Relaxed structures from a DFT study of F on O's site in amorphous In-Ga oxide (In:Ga = 3:1)

They can include metastable forms and reference structures, such as a clean host or a free molecule. Learned potentials proposed many of the starting structures, and made any amorphous part.

A periodic cell (FGa18In54O107, charge +1), relaxed in r2SCAN:
180
Lattice="13.2457 0 0 0 13.2457 0 0 0 13.2457" pbc="T T T"
In 3.593 8.28 0.044
O 5.606 11.83 0.009
O 9.997 4.993 0.112
In 13.063 11.321 0.277
O 1.878 11.355 0.275
O 6.526 1.21 0.363
Ga 7.144 8.446 0.41
O 3.528 0.252 0.466
In 12.035 4.997 0.602
In 12.857 1.704 0.689
O 11.416 10.04 0.746
O 3.45 6.182 0.887
O 3.626 3.328 1.043
O 6.482 3.796 1.019
In 8.104 5.193 1.086
O 11.844 13.125 1.068
In 9.704 0.405 1.261
O 9.055 2.445 1.408
O 0.995 5.105 1.46
In 12.216 8.206 1.719
In 5.306 13.134 1.662
In 9.339 10.128 1.813
O 8.543 12.072 1.841
O 1.177 1.209 1.944
O 1.028 8.493 1.869
Ga 7.243 2.325 1.986
O 12.192 3.331 1.99
In 4.812 4.939 2.033
O 3.923 8.811 2.021
In 2.144 12.565 1.951
O 7.392 9.064 2.1
O 11.819 6.211 2.326
O 6.61 6.059 2.447
In 2.068 6.816 2.535
O 0.293 11.501 2.498
In 2.872 2.305 2.656
O 10.313 8.419 2.785
O 9.362 4.953 2.945
O 6.665 0.864 3.045
O 5.642 11.547 3.008
Ga 0.201 4.357 3.134
Ga 4.472 10.157 3.079
O 3.607 0.437 3.176
In 10.378 3.025 3.218
In 11.942 12.645 3.219
O 10.389 0.882 3.321
Ga 10.307 6.535 3.402
O 2.907 11.137 3.507
O 10.611 11.055 3.508
O 4.397 3.432 3.627
O 3.662 5.976 3.621
In 1.121 9.9 3.643
O 7.237 3.277 3.694
In 7.549 12.172 3.704
O 1.605 3.252 3.979
O 0.891 5.833 4.049
In 7.007 8.418 3.987
O 12.63 8.695 4.053
In 7.522 5.266 4.188
O 8.656 7.141 4.336
Ga 10.994 9.465 4.296
O 12.328 3.534 4.43
O 7.914 10.252 4.575
In 5.709 2.206 4.704
O 5.106 9.3 4.671
O 2.08 8.408 4.807
O 12.563 0.351 4.963
In 3.392 12.646 5.041
In 3.03 4.425 5.112
In 3.966 7.462 5.077
O 11.102 6.296 5.155
O 6.049 6.801 5.214
O 9.854 2.929 5.305
In 0.452 2.124 5.427
In 0.072 7.086 5.425
O 5.254 0.287 5.515
O 0.852 10.92 5.594
O 8.521 12.83 5.567
In 10.449 0.87 5.878
O 10.338 9.218 5.975
O 1.994 0.683 6.05
In 11.493 4.306 6.098
O 4.402 3.238 6.303
O 8.122 5.326 6.284
O 2.838 6.081 6.325
In 9.51 7.241 6.267
In 8.8 10.722 6.376
O 6.827 2.396 6.578
O 3.44 11.216 6.626
In 0.051 12.477 6.632
In 1.962 9.517 6.735
In 6.873 0.18 6.784
O 1.642 3.364 6.802
In 5.197 10.042 6.793
O 12.111 2.144 6.888
Ga 6.762 6.476 6.915
O 11.157 12.324 6.923
In 8.667 3.355 7.042
O 12.971 5.578 7.043
O 0.246 8.387 7.006
O 3.91 8.426 7.083
O 7.688 8.014 7.334
O 6.812 11.197 7.267
In 3.117 1.973 7.469
O 9.423 1.475 7.749
Ga 5.814 3.633 7.709
O 5.522 5.517 7.824
O 10.438 4.288 7.886
Ga 1.01 4.622 8.007
In 3.706 6.553 8.149
O 10.332 7.375 8.19
In 11.944 8.705 8.27
O 9.38 10.417 8.359
O 4.047 0.423 8.464
O 0.917 12.538 8.535
Ga 10.714 11.666 8.599
O 7.482 3.822 8.748
In 3.04 11.914 8.678
O 6.812 0.219 8.806
In 11.214 2.369 8.785
O 4.716 2.835 8.936
O 2.465 5.144 9.048
In 11.527 5.73 9.047
O 2.108 9.81 9.047
O 4.713 10.481 8.999
O 12.154 10.578 9.023
O 12.963 4.174 9.292
In 8.647 8.393 9.258
F 2.014 2.203 9.506
In 6.5 11.454 9.538
O 12.698 7.342 9.687
O 10.341 13.067 9.722
In 8.511 1.002 9.796
Ga 5.172 1.129 9.876
O 4.398 7.544 9.871
Ga 3.711 9.242 9.997
Ga 8.429 4.599 10.13
O 7.791 6.541 10.134
O 9.621 2.72 10.229
O 12.442 1.699 10.259
O 7.43 9.734 10.34
In 0.591 10.798 10.257
In 0.827 0.509 10.395
In 3.632 3.993 10.368
O 10.152 5.299 10.54
O 2.238 12.19 10.702
O 5.096 12.688 10.82
O 10.011 8.518 10.937
O 6.789 1.514 10.974
In 5.987 6.758 11.12
In 0.152 3.462 11.202
O 7.824 12.281 11.192
O 4.328 2.176 11.376
O 5.21 4.87 11.401
Ga 10.951 12.845 11.455
In 0.123 7.449 11.608
Ga 8.534 10.601 11.58
O 12.756 12.365 11.576
O 3.501 9.743 11.734
O 10.329 11.082 11.679
O 13.041 9.599 11.778
O 2.195 4.019 11.903
O 7.976 4.07 11.895
In 9.747 6.71 12.005
Ga 11.153 9.429 12.142
O 0.002 5.409 12.186
Ga 6.465 13.14 12.175
O 0.989 1.617 12.255
In 9.812 3.014 12.329
In 6.145 3.09 12.266
O 2.032 7.201 12.301
In 3.647 11.788 12.299
O 9.948 0.804 12.449
O 11.888 3.082 12.662
O 5.625 8.049 12.708
In 2.904 2.066 12.847
O 11.582 7.594 12.913
Ga 1.979 5.459 13.08
O 8.012 6.888 13.137
O 8.486 9.661 13.133

A periodic cell (FGa18In54O107, charge +1), relaxed in HSE06:
180
Lattice="13.2457 0 0 0 13.2457 0 0 0 13.2457" pbc="T T T"
In 3.62 8.264 0.046
O 5.571 11.838 0.001
O 10.009 4.954 0.096
O 6.511 1.199 0.343
In 13.046 11.346 0.288
O 1.848 11.39 0.273
Ga 7.165 8.414 0.419
O 3.516 0.254 0.469
In 12.034 4.976 0.62
In 12.869 1.707 0.695
O 11.432 10.04 0.729
O 3.448 6.174 0.897
O 6.489 3.778 0.998
O 3.606 3.321 1.061
In 8.115 5.161 1.081
O 11.862 13.137 1.086
In 9.722 0.408 1.28
O 9.05 2.426 1.44
O 1 5.094 1.48
In 5.295 13.137 1.647
In 12.209 8.213 1.713
In 9.33 10.129 1.807
O 1.182 1.218 1.944
O 1.009 8.477 1.906
O 8.565 12.078 1.86
Ga 7.238 2.321 1.986
O 12.196 3.33 2.004
In 4.806 4.928 2.035
O 3.925 8.848 1.992
In 2.134 12.572 1.956
O 7.401 9.04 2.107
O 11.792 6.231 2.297
O 6.608 6.009 2.434
In 2.049 6.797 2.536
O 0.298 11.508 2.516
In 2.868 2.303 2.671
O 10.316 8.434 2.776
O 9.369 4.948 2.938
O 6.645 0.865 3.03
O 5.636 11.558 2.99
Ga 4.463 10.171 3.077
O 3.59 0.436 3.175
In 10.384 3.018 3.225
Ga 0.215 4.344 3.152
In 11.954 12.65 3.237
O 10.418 0.886 3.324
Ga 10.302 6.541 3.396
O 2.9 11.147 3.517
O 10.631 11.059 3.482
O 4.396 3.429 3.633
O 3.651 5.981 3.617
O 7.223 3.28 3.693
In 1.114 9.9 3.655
In 7.533 12.181 3.693
O 1.619 3.257 4.003
O 0.863 5.848 4.046
In 7.015 8.436 3.999
O 12.622 8.705 4.077
In 7.535 5.267 4.168
O 8.658 7.142 4.331
Ga 10.987 9.478 4.284
O 12.341 3.527 4.442
O 7.89 10.271 4.565
In 5.716 2.216 4.711
O 5.097 9.308 4.663
O 2.084 8.422 4.815
O 12.582 0.356 4.976
In 3.391 12.661 5.04
In 3.058 4.421 5.114
In 3.965 7.471 5.064
O 11.096 6.295 5.152
O 6.057 6.832 5.204
O 9.868 2.92 5.306
In 0.048 7.09 5.422
O 5.25 0.303 5.511
In 0.461 2.129 5.452
O 0.834 10.907 5.615
O 8.502 12.823 5.567
In 10.467 0.882 5.896
O 10.286 9.234 5.935
O 2.005 0.692 6.053
In 11.503 4.306 6.098
O 4.41 3.23 6.305
O 8.119 5.307 6.25
O 2.887 6.074 6.308
In 9.527 7.26 6.26
In 8.757 10.717 6.368
O 6.833 2.394 6.588
O 3.418 11.234 6.628
In 0.058 12.474 6.637
In 1.954 9.514 6.732
In 6.861 0.173 6.775
O 1.651 3.359 6.823
In 5.153 10.059 6.785
O 12.115 2.162 6.893
Ga 6.779 6.465 6.888
O 11.184 12.361 6.941
In 8.674 3.358 7.035
O 12.981 5.567 7.036
O 0.255 8.368 7.014
O 3.895 8.435 7.078
O 7.73 7.971 7.343
O 6.776 11.181 7.251
In 3.128 1.976 7.468
O 9.436 1.49 7.745
Ga 5.823 3.633 7.716
O 5.535 5.52 7.804
O 10.45 4.286 7.876
Ga 1.013 4.621 8.018
In 3.722 6.551 8.131
O 10.367 7.392 8.179
In 12.001 8.675 8.322
O 9.362 10.433 8.33
O 4.039 0.429 8.469
O 0.912 12.54 8.542
Ga 10.706 11.658 8.584
O 7.499 3.846 8.736
In 3.027 11.927 8.681
O 6.833 0.191 8.789
In 11.215 2.369 8.782
O 4.722 2.837 8.939
O 2.491 5.141 9.03
In 11.514 5.719 9.048
O 4.694 10.499 9.003
O 12.141 10.564 9.021
O 2.095 9.825 9.053
O 12.977 4.209 9.318
In 8.663 8.389 9.258
F 2.027 2.19 9.517
In 6.49 11.452 9.534
O 12.702 7.301 9.718
O 10.319 13.046 9.725
In 8.507 1.005 9.773
Ga 5.161 1.13 9.88
O 4.375 7.559 9.853
Ga 3.692 9.259 9.997
Ga 8.39 4.647 10.135
O 7.755 6.557 10.139
O 12.472 1.727 10.233
O 9.644 2.686 10.226
In 0.575 10.817 10.25
O 7.444 9.742 10.313
In 0.821 0.513 10.411
In 3.632 3.99 10.368
O 10.119 5.32 10.522
O 2.224 12.19 10.704
O 5.085 12.692 10.815
O 6.784 1.51 10.945
O 10.004 8.501 10.945
In 5.943 6.761 11.082
In 0.159 3.469 11.212
O 7.801 12.267 11.2
O 4.332 2.188 11.385
O 5.222 4.862 11.368
Ga 10.922 12.827 11.456
In 0.132 7.443 11.628
Ga 8.516 10.595 11.584
O 12.734 12.367 11.576
O 13.037 9.588 11.739
O 3.527 9.736 11.745
O 10.311 11.068 11.682
O 2.2 4.028 11.901
O 7.985 4.047 11.878
In 9.779 6.702 12.026
Ga 11.162 9.429 12.126
In 6.16 3.079 12.248
O 0.007 5.405 12.223
Ga 6.447 13.133 12.167
O 1 1.627 12.26
In 9.834 3.002 12.296
O 2.029 7.204 12.332
In 3.628 11.785 12.303
O 9.966 0.8 12.474
O 11.903 3.069 12.667
O 5.65 7.995 12.714
In 2.912 2.07 12.852
O 11.593 7.603 12.905
Ga 1.975 5.455 13.093
O 8.465 9.669 13.141
O 8.091 6.885 13.198
